Relaxed surfaces of NiZn3Pt3Ti (Pm)

Miller indices refer to the conventional cell with roughly a = 4.5 Å, b = 2.8 Å, c = 9.0 Å, beta = 103.0°. A slab's termination, or an adsorbate's site, needn't be the most stable one. Unless it was free, the lattice is the bulk crystal's, which may come from another functional.

A (001) slab (1 Ni, 3 Pt, 1 Ti and 3 Zn atoms), relaxed in r2SCAN with the first 4 atoms held:
8
Lattice="2.8604 0 0 0 4.5054 0 0 0 21.1848" pbc="T T F"
Ti 1.43 0.484 9.612
Pt 0 2.763 9.623
Ni 0 0.102 11.665
Zn 1.43 2.333 11.751
Zn 1.43 2.793 7.286
Pt 0 0.535 7.451
Pt 0 1.74 13.759
Zn 1.43 4.016 13.891

A (001) slab (1 Ni, 3 Pt, 1 Ti and 3 Zn atoms), relaxed in r2SCAN with the first 4 atoms held:
8
Lattice="2.8604 0 0 0 4.5054 0 0 0 21.1848" pbc="T T F"
Zn 1.43 2.793 6.036
Pt 0 0.535 6.201
Ti 1.43 0.484 8.362
Pt 0 2.763 8.373
Ni 0 0.245 10.407
Zn 1.43 2.515 10.489
Pt 0 1.892 12.495
Zn 1.43 4.169 12.629

A (001) slab (1 Ni, 3 Pt, 1 Ti and 3 Zn atoms), relaxed in r2SCAN with the first 4 atoms held:
8
Lattice="2.8604 0 0 0 4.5054 0 0 0 21.1848" pbc="T T F"
Zn 1.43 4.016 6.044
Pt 0 1.74 6.176
Zn 1.43 2.333 8.184
Ni 0 0.102 8.269
Pt 0 2.696 10.226
Ti 1.43 0.432 10.454
Pt 0 0.421 12.596
Zn 1.43 2.679 12.607

A (001) slab with H added as an adsorbate (1 H, 4 Ni, 12 Pt, 4 Ti and 12 Zn atoms), relaxed in r2SCAN with the first 16 atoms held:
33
Lattice="5.7207 4.5054 0 -5.7207 4.5054 0 0 0 21.1848" pbc="T T F"
Zn -1.43 2.793 6.036
Zn 1.43 2.793 6.036
Zn -1.43 7.299 6.036
Zn 1.43 7.299 6.036
Pt 0 0.535 6.201
Pt -2.86 5.041 6.201
Pt 0 5.041 6.201
Pt 2.86 5.041 6.201
Pt -2.86 2.763 8.373
Pt 0 2.763 8.373
Pt 2.86 2.763 8.373
Ti -4.291 4.99 8.362
Ti -1.43 4.99 8.362
Ti 1.43 4.99 8.362
Ti 4.291 4.99 8.362
Pt 0 7.268 8.373
Ni 0.009 0.257 10.411
Ni -2.852 4.757 10.408
Ni -0.008 4.757 10.408
Ni 2.852 4.762 10.411
Zn -1.43 2.494 10.505
Zn 1.407 2.521 10.495
Zn -1.43 7.032 10.488
Zn 1.454 7.027 10.495
Pt -2.884 6.446 12.499
Pt 0.024 6.446 12.499
Pt 0.001 1.931 12.58
Zn 4.291 4.174 12.614
Zn -1.43 4.275 12.589
Pt 2.859 6.436 12.58
Zn -4.291 4.206 12.658
Zn 1.431 4.206 12.658
H -1.43 2.188 13.608

A (001) slab with H added as an adsorbate (1 H, 4 Ni, 12 Pt, 4 Ti and 12 Zn atoms), relaxed in r2SCAN with the first 16 atoms held:
33
Lattice="5.7207 4.5054 0 -5.7207 4.5054 0 0 0 21.1848" pbc="T T F"
Zn -1.43 2.793 6.036
Zn 1.43 2.793 6.036
Zn -1.43 7.299 6.036
Zn 1.43 7.299 6.036
Pt 0 0.535 6.201
Pt -2.86 5.041 6.201
Pt 0 5.041 6.201
Pt 2.86 5.041 6.201
Pt -2.86 2.763 8.373
Pt 0 2.763 8.373
Pt 2.86 2.763 8.373
Ti -4.291 4.99 8.362
Ti -1.43 4.99 8.362
Ti 1.43 4.99 8.362
Ti 4.291 4.99 8.362
Pt 0 7.268 8.373
Ni 0 0.234 10.414
Ni -2.864 4.697 10.418
Ni 0 4.695 10.424
Ni 2.864 4.697 10.418
Zn -1.414 2.441 10.495
Zn 1.414 2.441 10.495
Zn -1.433 6.981 10.489
Zn 1.433 6.981 10.489
Pt -2.841 6.351 12.503
Pt 0 6.351 12.493
Pt 2.841 6.351 12.503
Pt 0 1.85 12.595
Zn -4.301 4.134 12.646
Zn -1.437 4.117 12.625
Zn 1.437 4.117 12.625
Zn 4.301 4.134 12.646
H 0 2.248 14.138

A (001) slab with S added as an adsorbate (4 Ni, 12 Pt, 1 S, 4 Ti and 12 Zn atoms), relaxed in r2SCAN with the first 16 atoms held:
33
Lattice="5.7207 4.5054 0 -5.7207 4.5054 0 0 0 21.1848" pbc="T T F"
Zn -1.43 2.793 6.036
Zn 1.43 2.793 6.036
Zn -1.43 7.299 6.036
Zn 1.43 7.299 6.036
Pt 0 0.535 6.201
Pt -2.86 5.041 6.201
Pt 0 5.041 6.201
Pt 2.86 5.041 6.201
Pt -2.86 2.763 8.373
Pt 0 2.763 8.373
Pt 2.86 2.763 8.373
Ti -4.291 4.99 8.362
Ti -1.43 4.99 8.362
Ti 1.43 4.99 8.362
Ti 4.291 4.99 8.362
Pt 0 7.268 8.373
Ni -0.043 0.217 10.414
Ni -2.818 4.722 10.414
Ni 0.033 4.748 10.41
Ni 2.827 4.748 10.41
Zn -1.377 2.48 10.484
Zn 1.43 2.491 10.54
Zn -1.484 6.985 10.484
Zn 1.43 7.018 10.475
Pt -0.027 6.45 12.472
Pt 2.887 6.45 12.472
Pt -0.017 1.797 12.585
Zn -4.291 4.115 12.613
Zn -1.395 4.157 12.597
Zn 4.255 4.157 12.597
Pt -2.843 6.302 12.585
Zn 1.43 4.356 12.72
S 1.43 2.657 14.253

A (001) slab with S added as an adsorbate (4 Ni, 12 Pt, 1 S, 4 Ti and 12 Zn atoms), relaxed in r2SCAN with the first 16 atoms held:
33
Lattice="5.7207 4.5054 0 -5.7207 4.5054 0 0 0 21.1848" pbc="T T F"
Zn -1.43 2.793 6.036
Zn 1.43 2.793 6.036
Zn -1.43 7.299 6.036
Zn 1.43 7.299 6.036
Pt 0 0.535 6.201
Pt -2.86 5.041 6.201
Pt 0 5.041 6.201
Pt 2.86 5.041 6.201
Pt -2.86 2.763 8.373
Pt 0 2.763 8.373
Pt 2.86 2.763 8.373
Ti -4.291 4.99 8.362
Ti -1.43 4.99 8.362
Ti 1.43 4.99 8.362
Ti 4.291 4.99 8.362
Pt 0 7.268 8.373
Ni -0.027 0.188 10.43
Ni -2.86 4.703 10.405
Ni 0.027 4.693 10.43
Ni 2.86 4.746 10.402
Zn -1.424 2.47 10.474
Zn 1.465 2.509 10.512
Zn -1.465 7.014 10.512
Zn 1.424 6.976 10.474
Pt -0.005 1.872 12.471
Pt -2.86 6.213 12.537
Pt 0.005 6.378 12.471
Pt 2.86 6.418 12.476
Zn -4.314 4.113 12.608
Zn -1.406 4.113 12.608
Zn 1.334 4.198 12.767
Zn 4.387 4.198 12.767
S 2.86 3.365 14.265

A (001) slab with S added as an adsorbate (4 Ni, 12 Pt, 1 S, 4 Ti and 12 Zn atoms), relaxed in r2SCAN with the first 16 atoms held:
33
Lattice="5.7207 4.5054 0 -5.7207 4.5054 0 0 0 21.1848" pbc="T T F"
Zn -4.291 4.016 6.044
Zn -1.43 4.016 6.044
Zn 1.43 4.016 6.044
Zn 4.291 4.016 6.044
Pt 0 1.74 6.176
Pt -2.86 6.245 6.176
Pt 0 6.245 6.176
Pt 2.86 6.245 6.176
Zn -1.43 2.333 8.184
Zn 1.43 2.333 8.184
Zn -1.43 6.839 8.184
Zn 1.43 6.839 8.184
Ni 0 0.102 8.269
Ni -2.86 4.608 8.269
Ni 0 4.608 8.269
Ni 2.86 4.608 8.269
Pt -2.86 2.686 10.265
Pt 0.006 2.711 10.264
Pt 2.86 2.713 10.26
Ti 1.427 4.925 10.326
Ti 4.294 4.925 10.326
Pt -0.006 7.217 10.264
Ti -4.278 4.937 10.394
Ti -1.443 4.937 10.394
Pt -0.012 0.6 12.485
Pt -2.86 5.068 12.54
Pt 0.012 5.106 12.485
Pt 2.86 5.345 12.482
Zn -1.382 2.931 12.626
Zn 1.382 7.437 12.626
Zn 1.371 2.793 12.675
Zn -1.371 7.299 12.675
S 2.86 3.757 14.196
